Relaxed structures from a DFT study of C at the Σ13 (510)[001] symmetric tilt grain boundary in fcc Cu

They can include metastable forms and reference structures, such as a clean host or a free molecule. Learned potentials proposed many of the starting structures, and made any amorphous part.

A periodic cell (1 C and 203 Cu atoms), relaxed in r2SCAN with the first 36 atoms held:
204
Lattice="10.727 0 0 0 9.1162 0 0 0 24.288" pbc="T T T"
Cu 2.682 0.606 0
Cu 6.257 0.606 0
Cu 9.833 0.606 0
Cu 0.894 4.289 0
Cu 4.47 4.289 0
Cu 8.045 4.289 0
Cu 2.682 6.128 0
Cu 6.257 6.128 0
Cu 9.833 6.128 0
Cu 0.894 7.963 0
Cu 4.47 7.963 0
Cu 8.045 7.963 0
Cu 2.682 2.718 1.156
Cu 6.257 2.718 1.156
Cu 9.833 2.718 1.156
Cu 0.894 0.916 1.518
Cu 4.47 0.916 1.518
Cu 8.045 0.916 1.518
Cu 2.682 8.123 1.769
Cu 6.257 8.123 1.769
Cu 9.833 8.123 1.769
Cu 0.894 6.397 1.901
Cu 4.47 6.397 1.901
Cu 8.045 6.397 1.901
Cu 0.894 6.397 22.387
Cu 4.47 6.397 22.387
Cu 8.045 6.397 22.387
Cu 2.682 8.123 22.519
Cu 6.257 8.123 22.519
Cu 9.833 8.123 22.519
Cu 0.894 0.916 22.77
Cu 4.47 0.916 22.77
Cu 8.045 0.916 22.77
Cu 2.682 2.718 23.132
Cu 6.257 2.718 23.132
Cu 9.833 2.718 23.132
Cu 2.682 4.809 2.253
Cu 6.259 4.808 2.254
Cu 9.832 4.809 2.254
Cu 0.895 3.077 2.755
Cu 4.471 3.075 2.758
Cu 8.046 3.075 2.756
Cu 2.685 1.215 3.161
Cu 6.258 1.213 3.165
Cu 9.831 1.215 3.16
Cu 0.895 8.517 3.489
Cu 4.475 8.518 3.494
Cu 8.043 8.518 3.493
Cu 2.687 6.79 3.814
Cu 6.26 6.792 3.814
Cu 9.829 6.79 3.814
Cu 0.896 5.114 4.119
Cu 4.475 5.118 4.119
Cu 8.045 5.118 4.119
Cu 2.686 3.378 4.466
Cu 6.26 3.379 4.467
Cu 9.834 3.378 4.466
Cu 0.896 1.586 4.838
Cu 8.047 1.584 4.849
Cu 4.474 1.583 4.851
Cu 2.689 8.916 5.22
Cu 6.261 8.916 5.242
Cu 9.832 8.916 5.219
Cu 0.898 7.162 5.59
Cu 4.486 7.167 5.607
Cu 8.037 7.167 5.606
Cu 2.692 5.426 5.926
Cu 6.261 5.434 5.937
Cu 9.832 5.426 5.926
Cu 0.899 3.684 6.237
Cu 4.478 3.697 6.237
Cu 8.046 3.698 6.237
Cu 2.686 1.944 6.581
Cu 6.262 1.949 6.579
Cu 9.837 1.944 6.58
Cu 0.899 0.195 6.937
Cu 4.465 0.193 6.973
Cu 8.06 0.192 6.973
Cu 2.692 7.533 7.318
Cu 9.835 7.532 7.317
Cu 6.262 7.547 7.386
Cu 0.901 5.737 7.683
Cu 4.479 5.756 7.711
Cu 8.049 5.757 7.71
Cu 2.692 4.003 8.03
Cu 6.263 4.009 8.043
Cu 9.835 4.003 8.03
Cu 4.472 2.322 8.349
Cu 8.056 2.321 8.349
Cu 0.9 2.298 8.359
Cu 2.656 0.579 8.728
Cu 6.263 0.589 8.689
Cu 9.873 0.579 8.728
Cu 0.902 7.888 8.972
Cu 4.393 7.927 9.084
Cu 8.136 7.927 9.084
Cu 2.684 6.052 9.396
Cu 6.266 6.056 9.418
Cu 9.848 6.054 9.396
Cu 0.9 4.29 9.843
Cu 4.488 4.319 9.896
Cu 8.043 4.318 9.897
Cu 2.699 2.737 10.234
Cu 6.265 2.708 10.232
Cu 9.831 2.736 10.234
Cu 4.468 0.992 10.39
Cu 8.062 0.992 10.389
Cu 0.903 1.029 10.496
Cu 6.266 8.193 10.653
Cu 2.462 8.216 10.85
Cu 10.074 8.219 10.852
Cu 0.904 6.306 10.995
Cu 4.455 6.404 10.994
Cu 8.079 6.406 10.994
Cu 6.266 1.145 12.147
Cu 2.741 1.25 12.148
Cu 9.793 1.249 12.147
Cu 4.538 3.016 12.146
Cu 7.997 3.012 12.144
Cu 0.903 3.055 12.149
Cu 2.745 4.793 12.123
Cu 9.787 4.789 12.121
C 0.905 7.941 12.15
Cu 4.455 8.513 12.15
Cu 8.08 8.515 12.148
Cu 6.269 4.887 12.161
Cu 0.902 6.298 13.294
Cu 4.442 6.402 13.297
Cu 8.095 6.405 13.297
Cu 2.461 8.211 13.444
Cu 10.073 8.213 13.445
Cu 6.268 8.188 13.641
Cu 0.904 1.026 13.795
Cu 4.469 0.995 13.904
Cu 8.063 0.992 13.905
Cu 2.699 2.741 14.055
Cu 6.267 2.712 14.056
Cu 9.834 2.736 14.057
Cu 4.487 4.319 14.396
Cu 8.048 4.319 14.393
Cu 0.902 4.29 14.457
Cu 6.268 6.049 14.862
Cu 2.679 6.051 14.902
Cu 9.853 6.053 14.904
Cu 4.392 7.927 15.205
Cu 8.139 7.928 15.207
Cu 0.901 7.881 15.322
Cu 2.657 0.581 15.563
Cu 6.265 0.59 15.601
Cu 9.873 0.578 15.563
Cu 0.901 2.297 15.933
Cu 4.472 2.323 15.942
Cu 8.056 2.323 15.942
Cu 6.265 4.008 16.248
Cu 2.695 4 16.265
Cu 9.835 4.001 16.264
Cu 0.901 5.733 16.614
Cu 4.481 5.757 16.578
Cu 8.048 5.756 16.579
Cu 6.264 7.545 16.896
Cu 2.694 7.532 16.973
Cu 9.834 7.532 16.974
Cu 4.466 0.193 17.317
Cu 8.06 0.194 17.317
Cu 0.899 0.194 17.353
Cu 2.688 1.941 17.713
Cu 6.262 1.947 17.712
Cu 9.838 1.941 17.712
Cu 0.899 3.681 18.057
Cu 4.479 3.695 18.055
Cu 8.045 3.696 18.055
Cu 2.694 5.425 18.364
Cu 6.262 5.434 18.35
Cu 9.831 5.426 18.364
Cu 0.898 7.162 18.698
Cu 4.487 7.169 18.681
Cu 8.035 7.169 18.681
Cu 6.261 8.914 19.047
Cu 2.691 8.914 19.071
Cu 9.832 8.915 19.071
Cu 4.473 1.582 19.443
Cu 8.046 1.582 19.442
Cu 0.897 1.582 19.454
Cu 2.687 3.376 19.824
Cu 6.26 3.378 19.822
Cu 9.832 3.376 19.824
Cu 0.896 5.115 20.169
Cu 4.474 5.118 20.169
Cu 8.043 5.118 20.169
Cu 2.689 6.79 20.475
Cu 6.258 6.79 20.475
Cu 9.829 6.79 20.475
Cu 0.896 8.515 20.8
Cu 4.475 8.517 20.797
Cu 8.042 8.518 20.796
Cu 2.685 1.213 21.129
Cu 6.258 1.212 21.124
Cu 9.832 1.212 21.13
Cu 0.894 3.075 21.533
Cu 4.471 3.074 21.531
Cu 8.044 3.074 21.531
Cu 2.682 4.808 22.035
Cu 6.255 4.807 22.036
Cu 9.832 4.808 22.036

A periodic cell (1 C and 203 Cu atoms), relaxed in r2SCAN with the first 36 atoms held:
204
Lattice="10.727 0 0 0 9.1162 0 0 0 24.288" pbc="T T T"
Cu 2.682 0.606 0
Cu 6.257 0.606 0
Cu 9.833 0.606 0
Cu 0.894 4.289 0
Cu 4.47 4.289 0
Cu 8.045 4.289 0
Cu 2.682 6.128 0
Cu 6.257 6.128 0
Cu 9.833 6.128 0
Cu 0.894 7.963 0
Cu 4.47 7.963 0
Cu 8.045 7.963 0
Cu 2.682 2.718 1.156
Cu 6.257 2.718 1.156
Cu 9.833 2.718 1.156
Cu 0.894 0.916 1.518
Cu 4.47 0.916 1.518
Cu 8.045 0.916 1.518
Cu 2.682 8.123 1.769
Cu 6.257 8.123 1.769
Cu 9.833 8.123 1.769
Cu 0.894 6.397 1.901
Cu 4.47 6.397 1.901
Cu 8.045 6.397 1.901
Cu 0.894 6.397 22.387
Cu 4.47 6.397 22.387
Cu 8.045 6.397 22.387
Cu 2.682 8.123 22.519
Cu 6.257 8.123 22.519
Cu 9.833 8.123 22.519
Cu 0.894 0.916 22.77
Cu 4.47 0.916 22.77
Cu 8.045 0.916 22.77
Cu 2.682 2.718 23.132
Cu 6.257 2.718 23.132
Cu 9.833 2.718 23.132
Cu 2.683 4.813 2.251
Cu 6.259 4.813 2.257
Cu 9.831 4.813 2.251
Cu 0.895 3.083 2.751
Cu 4.472 3.084 2.753
Cu 8.045 3.084 2.753
Cu 2.684 1.22 3.16
Cu 6.259 1.222 3.165
Cu 9.832 1.221 3.16
Cu 0.894 8.523 3.492
Cu 4.473 8.523 3.499
Cu 8.045 8.523 3.498
Cu 2.685 6.798 3.817
Cu 6.259 6.799 3.827
Cu 9.832 6.798 3.817
Cu 0.895 5.128 4.118
Cu 4.474 5.129 4.126
Cu 8.044 5.128 4.125
Cu 2.683 3.393 4.457
Cu 6.26 3.396 4.467
Cu 9.838 3.395 4.456
Cu 0.897 1.598 4.838
Cu 4.469 1.602 4.844
Cu 8.051 1.604 4.845
Cu 2.684 8.933 5.228
Cu 6.261 8.93 5.233
Cu 9.837 8.934 5.227
Cu 0.898 7.182 5.597
Cu 4.471 7.174 5.619
Cu 8.052 7.173 5.618
Cu 2.688 5.438 5.935
Cu 9.836 5.438 5.934
Cu 6.261 5.441 5.961
Cu 0.899 3.709 6.238
Cu 4.468 3.716 6.239
Cu 8.055 3.716 6.24
Cu 2.674 1.986 6.576
Cu 6.261 1.977 6.569
Cu 9.849 1.986 6.576
Cu 0.899 0.223 6.962
Cu 4.464 0.223 6.951
Cu 8.06 0.223 6.951
Cu 2.674 7.545 7.339
Cu 6.263 7.548 7.342
Cu 9.851 7.545 7.34
Cu 0.9 5.744 7.674
Cu 4.438 5.749 7.747
Cu 8.089 5.752 7.748
Cu 6.263 4.006 8.044
Cu 2.668 4.044 8.074
Cu 9.856 4.043 8.073
Cu 4.449 2.354 8.35
Cu 8.076 2.352 8.348
Cu 0.9 2.402 8.394
Cu 2.664 0.634 8.683
Cu 6.262 0.631 8.665
Cu 9.864 0.635 8.684
Cu 0.902 7.914 9.027
Cu 4.458 7.919 9.001
Cu 8.07 7.921 9.001
Cu 6.264 6.04 9.384
Cu 2.602 6.058 9.499
Cu 9.93 6.062 9.494
Cu 4.466 4.302 9.923
Cu 8.063 4.302 9.922
Cu 6.264 2.706 10.23
Cu 2.591 2.831 10.297
Cu 9.94 2.83 10.297
Cu 0.902 1.028 10.411
Cu 4.436 1.015 10.374
Cu 8.093 1.015 10.372
Cu 0.901 4.728 10.577
Cu 6.264 8.212 10.591
Cu 9.835 8.185 10.649
C 0.913 6.799 10.721
Cu 2.696 8.181 10.651
Cu 4.516 6.389 10.991
Cu 8.017 6.39 10.989
Cu 2.692 1.138 12.147
Cu 6.267 1.12 12.136
Cu 9.84 1.136 12.146
Cu 4.539 2.903 12.15
Cu 7.996 2.903 12.148
Cu 6.267 4.789 12.14
Cu 0.903 8.426 12.101
Cu 4.502 8.506 12.131
Cu 8.03 8.505 12.13
Cu 0.902 2.933 12.248
Cu 2.887 4.675 12.295
Cu 9.65 4.675 12.308
Cu 0.907 6.164 12.7
Cu 4.522 6.397 13.305
Cu 8.013 6.396 13.302
Cu 2.7 8.172 13.62
Cu 9.833 8.169 13.617
Cu 6.267 8.192 13.684
Cu 0.903 0.923 13.889
Cu 4.482 0.96 13.924
Cu 8.051 0.958 13.924
Cu 2.698 2.682 14.074
Cu 6.268 2.677 14.07
Cu 9.834 2.678 14.075
Cu 0.902 4.324 14.336
Cu 4.492 4.291 14.384
Cu 8.044 4.291 14.385
Cu 2.619 6.006 14.761
Cu 9.914 6.005 14.759
Cu 6.268 6.028 14.921
Cu 0.901 7.826 15.197
Cu 4.46 7.88 15.293
Cu 8.073 7.878 15.292
Cu 2.679 0.563 15.612
Cu 6.265 0.579 15.646
Cu 9.852 0.562 15.612
Cu 0.902 2.316 15.92
Cu 4.47 2.312 15.956
Cu 8.059 2.312 15.956
Cu 2.678 3.998 16.238
Cu 9.852 3.998 16.237
Cu 6.265 3.985 16.257
Cu 0.901 5.717 16.572
Cu 4.442 5.723 16.565
Cu 8.089 5.721 16.565
Cu 2.665 7.495 16.932
Cu 9.864 7.495 16.933
Cu 6.265 7.513 16.961
Cu 0.9 0.169 17.317
Cu 4.463 0.181 17.348
Cu 8.063 0.182 17.348
Cu 2.678 1.94 17.717
Cu 6.262 1.943 17.734
Cu 9.847 1.939 17.716
Cu 0.898 3.68 18.053
Cu 4.467 3.688 18.058
Cu 8.056 3.687 18.059
Cu 6.262 5.417 18.344
Cu 2.679 5.411 18.359
Cu 9.846 5.411 18.359
Cu 0.9 7.149 18.689
Cu 4.465 7.148 18.678
Cu 8.058 7.149 18.678
Cu 2.678 8.899 19.059
Cu 6.261 8.903 19.063
Cu 9.845 8.898 19.058
Cu 0.896 1.569 19.444
Cu 4.466 1.577 19.45
Cu 8.053 1.577 19.45
Cu 2.682 3.37 19.828
Cu 6.259 3.376 19.827
Cu 9.838 3.369 19.829
Cu 0.896 5.11 20.174
Cu 4.471 5.113 20.168
Cu 8.047 5.113 20.169
Cu 2.684 6.782 20.476
Cu 6.259 6.782 20.469
Cu 9.836 6.782 20.476
Cu 0.896 8.509 20.799
Cu 4.47 8.51 20.793
Cu 8.048 8.51 20.793
Cu 2.682 1.205 21.128
Cu 6.258 1.208 21.126
Cu 9.835 1.205 21.128
Cu 0.895 3.068 21.532
Cu 4.469 3.072 21.532
Cu 8.046 3.072 21.532
Cu 2.682 4.806 22.039
Cu 6.256 4.807 22.035
Cu 9.832 4.806 22.039

A periodic cell (1 C and 204 Cu atoms), relaxed in r2SCAN with the first 36 atoms held:
205
Lattice="10.727 0 0 0 9.1162 0 0 0 24.288" pbc="T T T"
Cu 2.682 0.606 0
Cu 6.257 0.606 0
Cu 9.833 0.606 0
Cu 0.894 4.289 0
Cu 4.47 4.289 0
Cu 8.045 4.289 0
Cu 2.682 6.128 0
Cu 6.257 6.128 0
Cu 9.833 6.128 0
Cu 0.894 7.963 0
Cu 4.47 7.963 0
Cu 8.045 7.963 0
Cu 2.682 2.718 1.156
Cu 6.257 2.718 1.156
Cu 9.833 2.718 1.156
Cu 0.894 0.916 1.518
Cu 4.47 0.916 1.518
Cu 8.045 0.916 1.518
Cu 2.682 8.123 1.769
Cu 6.257 8.123 1.769
Cu 9.833 8.123 1.769
Cu 0.894 6.397 1.901
Cu 4.47 6.397 1.901
Cu 8.045 6.397 1.901
Cu 0.894 6.397 22.387
Cu 4.47 6.397 22.387
Cu 8.045 6.397 22.387
Cu 2.682 8.123 22.519
Cu 6.257 8.123 22.519
Cu 9.833 8.123 22.519
Cu 0.894 0.916 22.77
Cu 4.47 0.916 22.77
Cu 8.045 0.916 22.77
Cu 2.682 2.718 23.132
Cu 6.257 2.718 23.132
Cu 9.833 2.718 23.132
Cu 2.683 4.81 2.24
Cu 6.257 4.81 2.241
Cu 9.834 4.81 2.241
Cu 0.897 3.078 2.743
Cu 4.471 3.078 2.743
Cu 8.045 3.079 2.743
Cu 9.835 1.211 3.148
Cu 2.684 1.212 3.152
Cu 6.257 1.212 3.152
Cu 0.897 8.511 3.483
Cu 4.471 8.512 3.487
Cu 8.045 8.511 3.483
Cu 2.684 6.784 3.804
Cu 6.257 6.784 3.805
Cu 9.835 6.783 3.804
Cu 0.897 5.114 4.106
Cu 4.471 5.113 4.107
Cu 8.046 5.113 4.107
Cu 2.687 3.378 4.443
Cu 6.257 3.379 4.443
Cu 9.836 3.378 4.439
Cu 0.898 1.582 4.819
Cu 4.472 1.584 4.825
Cu 8.047 1.582 4.818
Cu 2.689 8.909 5.208
Cu 6.258 8.908 5.208
Cu 9.836 8.912 5.201
Cu 0.901 7.154 5.582
Cu 4.473 7.151 5.594
Cu 8.046 7.153 5.583
Cu 2.691 5.414 5.916
Cu 6.257 5.414 5.917
Cu 9.838 5.413 5.912
Cu 0.901 3.684 6.209
Cu 4.474 3.689 6.217
Cu 8.048 3.684 6.209
Cu 2.688 1.95 6.543
Cu 6.262 1.95 6.543
Cu 9.837 1.948 6.538
Cu 0.902 0.192 6.918
Cu 4.475 0.193 6.93
Cu 8.047 0.191 6.918
Cu 2.691 7.517 7.312
Cu 6.26 7.516 7.313
Cu 9.839 7.524 7.292
Cu 0.904 5.721 7.673
Cu 4.476 5.719 7.709
Cu 8.047 5.721 7.674
Cu 2.685 3.991 8.027
Cu 6.267 3.991 8.027
Cu 9.839 3.985 8.016
Cu 0.899 2.315 8.322
Cu 4.477 2.325 8.331
Cu 8.055 2.316 8.323
Cu 2.687 0.586 8.643
Cu 6.266 0.586 8.644
Cu 9.84 0.584 8.631
Cu 0.901 7.887 8.974
Cu 4.477 7.888 8.996
Cu 8.054 7.889 8.975
Cu 9.839 6.041 9.34
Cu 2.665 6.032 9.395
Cu 6.287 6.031 9.396
Cu 0.876 4.296 9.893
Cu 4.479 4.286 9.907
Cu 8.08 4.293 9.895
Cu 2.66 2.681 10.205
Cu 6.295 2.68 10.207
Cu 9.843 2.675 10.213
Cu 0.895 0.96 10.36
Cu 4.478 0.985 10.363
Cu 8.063 0.962 10.361
Cu 2.68 8.19 10.626
Cu 6.276 8.191 10.625
Cu 9.842 8.202 10.609
Cu 0.836 6.395 10.983
Cu 4.475 6.417 10.989
Cu 8.117 6.394 10.982
Cu 2.532 4.783 12.019
Cu 6.421 4.763 11.999
Cu 2.666 1.142 12.139
Cu 6.291 1.145 12.139
Cu 9.845 1.123 12.147
Cu 0.849 2.942 12.14
Cu 4.477 2.91 12.133
Cu 8.114 2.939 12.141
Cu 0.896 8.497 12.15
Cu 4.48 8.549 12.142
Cu 8.062 8.498 12.149
Cu 9.843 4.817 12.225
C 4.477 4.865 12.253
Cu 0.902 6.401 13.31
Cu 8.051 6.4 13.309
Cu 4.487 6.481 13.36
Cu 2.687 8.221 13.679
Cu 6.274 8.228 13.682
Cu 9.842 8.191 13.681
Cu 0.893 0.972 13.929
Cu 4.478 0.989 13.925
Cu 8.066 0.975 13.928
Cu 2.666 2.679 14.077
Cu 6.292 2.68 14.074
Cu 9.845 2.699 14.063
Cu 4.48 4.304 14.327
Cu 0.896 4.303 14.389
Cu 8.064 4.301 14.389
Cu 9.84 6.032 14.904
Cu 2.676 6.06 14.93
Cu 6.285 6.063 14.938
Cu 0.902 7.898 15.315
Cu 4.48 7.927 15.329
Cu 8.056 7.899 15.316
Cu 2.685 0.602 15.655
Cu 6.27 0.607 15.656
Cu 9.841 0.592 15.652
Cu 4.476 2.344 15.947
Cu 0.898 2.328 15.963
Cu 8.057 2.329 15.963
Cu 2.689 3.999 16.255
Cu 6.266 3.998 16.255
Cu 9.841 3.994 16.267
Cu 0.897 5.729 16.607
Cu 4.476 5.728 16.59
Cu 8.059 5.729 16.61
Cu 2.688 7.534 16.99
Cu 6.267 7.535 16.992
Cu 9.841 7.526 16.983
Cu 0.898 0.203 17.372
Cu 4.476 0.216 17.375
Cu 8.053 0.203 17.373
Cu 2.687 1.96 17.749
Cu 9.839 1.958 17.747
Cu 6.263 1.961 17.75
Cu 0.901 3.692 18.079
Cu 4.474 3.694 18.072
Cu 8.049 3.692 18.08
Cu 2.688 5.421 18.368
Cu 6.263 5.421 18.368
Cu 9.84 5.419 18.373
Cu 0.898 7.16 18.705
Cu 4.475 7.161 18.698
Cu 8.051 7.16 18.706
Cu 2.686 8.916 19.086
Cu 6.262 8.917 19.087
Cu 9.837 8.915 19.085
Cu 0.896 1.589 19.472
Cu 4.472 1.594 19.474
Cu 8.049 1.591 19.473
Cu 2.686 3.385 19.846
Cu 6.258 3.385 19.846
Cu 9.836 3.383 19.85
Cu 0.897 5.118 20.181
Cu 4.472 5.12 20.177
Cu 8.047 5.118 20.181
Cu 2.686 6.786 20.483
Cu 6.259 6.786 20.484
Cu 9.835 6.785 20.484
Cu 0.896 8.514 20.806
Cu 4.471 8.515 20.804
Cu 8.047 8.515 20.806
Cu 2.683 1.215 21.139
Cu 6.259 1.216 21.139
Cu 9.834 1.214 21.14
Cu 0.895 3.082 21.547
Cu 4.47 3.085 21.548
Cu 8.045 3.082 21.547
Cu 2.681 4.812 22.048
Cu 6.257 4.812 22.049
Cu 9.832 4.811 22.049

A slab (1 C and 204 Cu atoms), relaxed in r2SCAN with the first 36 atoms held:
205
Lattice="10.727 0 0 0 9.1162 0 0 0 36.42" pbc="T T F"
Cu 0.897 6.409 17.013
Cu 4.473 6.409 17.013
Cu 8.048 6.409 17.013
Cu 2.685 8.138 17.146
Cu 6.261 8.138 17.146
Cu 9.836 8.138 17.146
Cu 0.897 0.931 17.391
Cu 4.473 0.931 17.391
Cu 8.048 0.931 17.391
Cu 2.685 2.721 17.74
Cu 6.261 2.721 17.74
Cu 9.836 2.721 17.74
Cu 2.685 0.624 18.911
Cu 6.261 0.624 18.911
Cu 9.836 0.624 18.911
Cu 0.897 4.307 18.859
Cu 4.473 4.307 18.859
Cu 8.048 4.307 18.859
Cu 2.685 6.146 18.915
Cu 6.261 6.146 18.915
Cu 9.836 6.146 18.915
Cu 0.897 7.982 18.912
Cu 4.473 7.982 18.912
Cu 8.048 7.982 18.912
Cu 2.685 2.747 20.052
Cu 6.261 2.747 20.052
Cu 9.836 2.747 20.052
Cu 0.897 0.942 20.418
Cu 4.473 0.942 20.418
Cu 8.048 0.942 20.418
Cu 2.685 8.139 20.676
Cu 6.261 8.139 20.676
Cu 9.836 8.139 20.676
Cu 0.897 6.412 20.809
Cu 4.473 6.412 20.809
Cu 8.048 6.412 20.809
Cu 0.875 8.644 6.486
Cu 8.086 8.646 6.486
Cu 4.48 8.763 6.469
Cu 2.633 1.244 6.787
Cu 6.327 1.246 6.787
Cu 9.845 1.233 6.795
Cu 4.479 2.873 6.994
Cu 0.862 2.975 7.112
Cu 8.102 2.974 7.113
C 4.48 4.752 7.07
Cu 2.609 4.723 7.348
Cu 6.351 4.711 7.35
Cu 9.843 4.736 7.431
Cu 4.484 6.557 7.617
Cu 0.883 6.482 7.728
Cu 8.073 6.481 7.727
Cu 2.684 8.218 8.062
Cu 6.277 8.222 8.063
Cu 9.843 8.2 8.093
Cu 0.893 0.885 8.495
Cu 4.479 0.893 8.484
Cu 8.07 0.887 8.495
Cu 2.681 2.644 8.821
Cu 6.279 2.642 8.822
Cu 9.845 2.649 8.838
Cu 0.898 4.41 9.136
Cu 4.48 4.407 9.139
Cu 8.062 4.408 9.137
Cu 9.842 6.144 9.496
Cu 2.687 6.152 9.47
Cu 6.273 6.153 9.471
Cu 4.48 7.888 9.825
Cu 0.905 7.891 9.854
Cu 8.055 7.892 9.854
Cu 2.689 0.532 10.22
Cu 6.271 0.534 10.22
Cu 9.844 0.532 10.234
Cu 0.904 2.301 10.58
Cu 4.478 2.296 10.568
Cu 8.055 2.3 10.581
Cu 2.69 4.047 10.909
Cu 6.268 4.047 10.909
Cu 9.843 4.042 10.924
Cu 0.905 5.779 11.246
Cu 4.479 5.782 11.243
Cu 8.052 5.779 11.246
Cu 2.695 7.528 11.583
Cu 6.262 7.529 11.583
Cu 9.842 7.53 11.596
Cu 0.904 0.181 11.966
Cu 4.478 0.179 11.955
Cu 8.051 0.182 11.966
Cu 2.69 1.947 12.332
Cu 6.265 1.947 12.331
Cu 9.841 1.946 12.341
Cu 0.903 3.698 12.691
Cu 4.477 3.698 12.672
Cu 8.051 3.697 12.691
Cu 2.688 5.44 13.009
Cu 6.266 5.44 13.008
Cu 9.84 5.438 13.013
Cu 0.902 7.176 13.338
Cu 4.476 7.176 13.339
Cu 8.051 7.176 13.338
Cu 2.692 8.922 13.686
Cu 6.26 8.921 13.687
Cu 9.839 8.921 13.693
Cu 0.901 1.589 14.068
Cu 4.476 1.59 14.064
Cu 8.05 1.59 14.068
Cu 2.692 3.382 14.446
Cu 6.259 3.382 14.446
Cu 9.839 3.383 14.453
Cu 0.9 5.126 14.803
Cu 4.475 5.123 14.796
Cu 8.05 5.125 14.801
Cu 2.688 6.802 15.111
Cu 6.261 6.802 15.111
Cu 9.838 6.802 15.114
Cu 0.9 8.531 15.427
Cu 4.474 8.531 15.43
Cu 8.048 8.531 15.427
Cu 2.687 1.219 15.745
Cu 6.261 1.219 15.745
Cu 9.838 1.22 15.745
Cu 0.9 3.085 16.151
Cu 4.473 3.086 16.155
Cu 8.047 3.085 16.151
Cu 2.686 4.819 16.665
Cu 6.259 4.819 16.665
Cu 9.836 4.818 16.666
Cu 2.685 4.826 21.164
Cu 6.26 4.826 21.164
Cu 9.836 4.826 21.162
Cu 0.898 3.094 21.657
Cu 4.473 3.094 21.657
Cu 8.049 3.094 21.657
Cu 2.685 1.238 22.054
Cu 6.261 1.238 22.054
Cu 9.837 1.238 22.055
Cu 0.897 8.542 22.383
Cu 4.473 8.541 22.382
Cu 8.05 8.541 22.383
Cu 2.684 6.807 22.714
Cu 6.262 6.807 22.714
Cu 9.836 6.807 22.715
Cu 0.896 5.131 23.021
Cu 4.473 5.131 23.021
Cu 8.05 5.131 23.021
Cu 2.685 3.393 23.365
Cu 6.262 3.393 23.365
Cu 9.838 3.393 23.364
Cu 0.898 1.602 23.741
Cu 4.474 1.602 23.74
Cu 8.05 1.602 23.741
Cu 2.687 8.938 24.112
Cu 6.263 8.938 24.112
Cu 9.838 8.938 24.113
Cu 0.899 7.186 24.48
Cu 4.475 7.186 24.48
Cu 8.051 7.186 24.48
Cu 2.687 5.442 24.822
Cu 6.264 5.442 24.821
Cu 9.839 5.442 24.823
Cu 0.9 3.708 25.139
Cu 4.476 3.707 25.139
Cu 8.052 3.708 25.139
Cu 2.689 1.967 25.476
Cu 6.264 1.967 25.476
Cu 9.84 1.967 25.476
Cu 0.9 0.205 25.845
Cu 4.476 0.205 25.844
Cu 8.052 0.205 25.845
Cu 2.689 7.546 26.219
Cu 6.265 7.545 26.219
Cu 9.84 7.545 26.219
Cu 0.901 5.792 26.583
Cu 4.476 5.792 26.581
Cu 8.052 5.792 26.583
Cu 2.688 4.058 26.928
Cu 6.264 4.058 26.928
Cu 9.839 4.057 26.929
Cu 0.901 2.326 27.253
Cu 4.477 2.326 27.253
Cu 8.052 2.326 27.253
Cu 2.688 0.571 27.578
Cu 6.264 0.571 27.579
Cu 9.839 0.571 27.578
Cu 0.9 7.916 27.934
Cu 4.476 7.915 27.934
Cu 8.052 7.916 27.934
Cu 2.687 6.101 28.362
Cu 6.263 6.101 28.363
Cu 9.838 6.101 28.363
Cu 0.899 4.378 28.699
Cu 4.475 4.378 28.699
Cu 8.051 4.378 28.7
Cu 2.688 2.634 28.968
Cu 6.264 2.635 28.968
Cu 9.839 2.635 28.968
Cu 0.9 0.898 29.286
Cu 4.476 0.898 29.285
Cu 8.052 0.898 29.286
Cu 2.688 8.279 29.612
Cu 6.264 8.279 29.613
Cu 9.839 8.279 29.612
Cu 0.899 6.573 29.936
Cu 4.475 6.573 29.937
Cu 8.051 6.573 29.937
